Relaxed structures: P63/mmc Co(0001) on P-4m2 InGaAs2(100) [zincblende (110)]

10 cells of Co(0001) on 2 of InGaAs2(100), with [1-100] along [010]; the film is strained by −3.4% and −3.8% in the plane and +4.0% along its normal. The learned potential PET-MAD placed the film on the substrate, for up to three pairs of terminations. DFT then relaxed up to 6 Å on each side of the interface, with the rest of the substrate held and the rest of the film rigid, and the same atoms of each slab alone.

The interface (As24Co60Ga12In12), relaxed in r2SCAN+rVV10:
108
Lattice="4.1287 0 0 0 11.8581 0 0 0 50.4" pbc="T T F"
As 2.058 4.101 7.548
As 2.058 10.031 7.548
In 4.123 5.509 8.187
In 4.123 11.438 8.187
Ga 2.066 2.978 9.748
Ga 2.066 8.907 9.748
As 0 1.605 9.795
As 0 7.534 9.795
As 2.065 4.307 11.864
In 0.001 5.923 11.887
As 2.065 10.236 11.864
In 0.001 11.852 11.887
As 0 1.602 13.936
Ga 2.064 2.965 13.936
As 0 7.531 13.936
Ga 2.064 8.893 13.936
In 0 0 16.001
As 2.064 4.327 16.001
In 0 5.929 16.001
As 2.064 10.256 16.001
As 0 1.602 18.065
Ga 2.064 2.965 18.065
As 0 7.531 18.065
Ga 2.064 8.893 18.065
In 0 0 20.129
As 2.064 4.327 20.129
In 0 5.929 20.129
As 2.064 10.256 20.129
As 0 1.602 22.194
Ga 2.064 2.965 22.194
As 0 7.531 22.194
Ga 2.064 8.893 22.194
In 0 0 24.258
As 2.064 4.327 24.258
In 0 5.929 24.258
As 2.064 10.256 24.258
As 0.024 1.603 26.327
Ga 2.09 2.956 26.302
Ga 2.049 8.85 26.284
As 4.114 7.495 26.353
As 2.071 10.246 28.305
As 2.083 4.306 28.357
In 0.029 5.891 28.437
In 4.122 11.819 28.358
As 4.053 1.496 30.487
Ga 2.003 3.08 30.463
As 0.223 7.512 30.504
Ga 2.238 9.121 30.462
Co 1.112 6.205 32.447
Co 3.267 0.263 32.464
Co 1.202 1.47 32.539
Co 3.244 2.681 32.548
Co 3.186 5.025 32.537
Co 1.188 10.954 32.512
Co 1.151 3.886 32.59
Co 3.184 7.399 32.579
Co 1.135 8.593 32.587
Co 3.221 9.802 32.571
Co 1.882 0.281 34.499
Co 3.939 1.465 34.502
Co 1.868 2.654 34.535
Co 1.854 5.035 34.533
Co 3.92 6.212 34.502
Co 1.843 7.384 34.545
Co 1.859 9.767 34.539
Co 3.938 10.96 34.522
Co 3.92 3.844 34.553
Co 3.909 8.582 34.552
Co 3.228 0.279 36.612
Co 1.163 1.459 36.605
Co 3.235 2.646 36.62
Co 1.171 3.833 36.617
Co 3.225 5.022 36.619
Co 1.155 6.205 36.629
Co 3.227 7.39 36.613
Co 1.168 8.58 36.623
Co 3.23 9.768 36.618
Co 1.165 10.952 36.615
Co 1.861 0.277 38.627
Co 3.925 1.463 38.627
Co 1.861 2.649 38.627
Co 3.925 3.835 38.627
Co 1.861 5.021 38.627
Co 3.925 6.206 38.627
Co 1.861 7.392 38.627
Co 3.925 8.578 38.627
Co 1.861 9.764 38.627
Co 3.925 10.95 38.627
Co 3.237 0.277 40.708
Co 1.173 1.463 40.708
Co 3.237 2.649 40.708
Co 1.173 3.835 40.708
Co 3.237 5.021 40.708
Co 1.173 6.206 40.708
Co 3.237 7.392 40.708
Co 1.173 8.578 40.708
Co 3.237 9.764 40.708
Co 1.173 10.95 40.708
Co 1.861 0.277 42.788
Co 3.925 1.463 42.788
Co 1.861 2.649 42.788
Co 3.925 3.835 42.788
Co 1.861 5.021 42.788
Co 3.925 6.206 42.788
Co 1.861 7.392 42.788
Co 3.925 8.578 42.788
Co 1.861 9.764 42.788
Co 3.925 10.95 42.788

The strained slab of P63/mmc Co(0001) alone (Co60), relaxed in r2SCAN+rVV10:
60
Lattice="4.1287 0 0 0 11.8581 0 0 0 24" pbc="T T F"
Co 3.236 0.266 6.95
Co 1.172 1.452 6.949
Co 3.236 2.638 6.95
Co 1.172 3.823 6.949
Co 3.236 5.009 6.949
Co 1.172 6.195 6.949
Co 3.236 7.381 6.949
Co 1.172 8.567 6.949
Co 3.236 9.752 6.95
Co 1.172 10.938 6.949
Co 1.868 0.266 8.925
Co 3.932 1.452 8.925
Co 1.868 2.638 8.925
Co 3.932 3.823 8.925
Co 1.868 5.009 8.925
Co 3.932 6.195 8.925
Co 1.868 7.381 8.925
Co 3.932 8.566 8.925
Co 1.868 9.752 8.925
Co 3.932 10.938 8.925
Co 3.231 0.266 11.022
Co 1.167 1.452 11.022
Co 3.231 2.638 11.022
Co 1.167 3.823 11.022
Co 3.231 5.009 11.022
Co 1.167 6.195 11.022
Co 3.231 7.381 11.022
Co 1.167 8.566 11.022
Co 3.231 9.752 11.022
Co 1.167 10.938 11.022
Co 1.862 0.266 13.04
Co 3.926 1.452 13.04
Co 1.862 2.638 13.04
Co 3.926 3.823 13.04
Co 1.862 5.009 13.04
Co 3.926 6.195 13.04
Co 1.862 7.381 13.04
Co 3.926 8.566 13.04
Co 1.862 9.752 13.04
Co 3.926 10.938 13.04
Co 3.238 0.266 15.121
Co 1.174 1.452 15.121
Co 3.238 2.638 15.121
Co 1.174 3.823 15.121
Co 3.238 5.009 15.121
Co 1.174 6.195 15.121
Co 3.238 7.381 15.121
Co 1.174 8.566 15.121
Co 3.238 9.752 15.121
Co 1.174 10.938 15.121
Co 1.862 0.266 17.201
Co 3.926 1.452 17.201
Co 1.862 2.638 17.201
Co 3.926 3.823 17.201
Co 1.862 5.009 17.201
Co 3.926 6.195 17.201
Co 1.862 7.381 17.201
Co 3.926 8.566 17.201
Co 1.862 9.752 17.201
Co 3.926 10.938 17.201

The interface (As24Co60Ga12In12), relaxed in r2SCAN+rVV10:
108
Lattice="4.1287 0 0 0 11.8581 0 0 0 50.4" pbc="T T F"
As 4.125 1.472 7.408
As 4.125 7.401 7.408
Ga 2.061 2.571 8.177
Ga 2.061 8.5 8.177
In 0.001 0.029 9.643
In 0.001 5.958 9.643
As 2.063 4.346 9.838
As 2.063 10.274 9.838
As 0.002 1.565 11.814
As 0.002 7.494 11.814
Ga 2.066 2.944 11.879
Ga 2.066 8.873 11.879
In 0 0 13.915
As 2.064 4.327 13.915
In 0 5.929 13.915
As 2.064 10.256 13.915
As 0 1.602 15.979
Ga 2.064 2.965 15.979
As 0 7.531 15.979
Ga 2.064 8.893 15.979
In 0 0 18.044
As 2.064 4.327 18.044
In 0 5.929 18.044
As 2.064 10.256 18.044
As 0 1.602 20.108
Ga 2.064 2.965 20.108
As 0 7.531 20.108
Ga 2.064 8.893 20.108
In 0 0 22.172
As 2.064 4.327 22.172
In 0 5.929 22.172
As 2.064 10.256 22.172
As 0 1.602 24.236
Ga 2.064 2.965 24.236
As 0 7.531 24.236
Ga 2.064 8.893 24.236
As 2.061 4.302 26.311
In 4.122 5.893 26.275
As 2.066 10.232 26.312
In 0.006 11.823 26.278
As 0.052 1.572 28.332
As 4.077 7.502 28.327
Ga 2.125 2.925 28.373
Ga 2.003 8.854 28.375
In 0.041 6.021 30.442
In 4.079 0.103 30.457
As 2.144 4.172 30.518
As 1.978 10.105 30.517
Co 3.042 2.765 32.449
Co 1.075 8.688 32.48
Co 0.974 1.592 32.692
Co 1.009 3.966 32.68
Co 3.082 5.149 32.714
Co 3.129 7.522 32.675
Co 3.127 9.89 32.652
Co 1.031 11.087 32.717
Co 3.053 0.445 32.81
Co 1.047 6.374 32.792
Co 1.738 2.772 34.611
Co 3.787 3.937 34.648
Co 3.826 8.703 34.62
Co 1.745 9.878 34.63
Co 1.707 0.402 34.725
Co 3.785 1.602 34.685
Co 1.722 5.132 34.699
Co 3.786 6.321 34.705
Co 1.745 7.535 34.673
Co 3.793 11.06 34.699
Co 1.023 3.948 36.738
Co 3.097 7.512 36.749
Co 3.088 9.873 36.743
Co 3.103 0.393 36.761
Co 1.027 1.585 36.755
Co 3.081 2.768 36.772
Co 3.1 5.135 36.765
Co 1.037 6.326 36.755
Co 1.025 8.697 36.761
Co 1.037 11.06 36.764
Co 1.722 0.394 38.769
Co 3.786 1.58 38.769
Co 1.722 2.766 38.769
Co 3.786 3.951 38.769
Co 1.722 5.137 38.769
Co 3.786 6.323 38.769
Co 1.722 7.509 38.769
Co 3.786 8.695 38.769
Co 1.722 9.88 38.769
Co 3.786 11.066 38.769
Co 3.098 0.394 40.849
Co 1.034 1.58 40.849
Co 3.098 2.766 40.849
Co 1.034 3.951 40.849
Co 3.098 5.137 40.849
Co 1.034 6.323 40.849
Co 3.098 7.509 40.849
Co 1.034 8.695 40.849
Co 3.098 9.88 40.849
Co 1.034 11.066 40.849
Co 1.722 0.394 42.93
Co 3.786 1.58 42.93
Co 1.722 2.766 42.93
Co 3.786 3.951 42.93
Co 1.722 5.137 42.93
Co 3.786 6.323 42.93
Co 1.722 7.509 42.93
Co 3.786 8.695 42.93
Co 1.722 9.88 42.93
Co 3.786 11.066 42.93
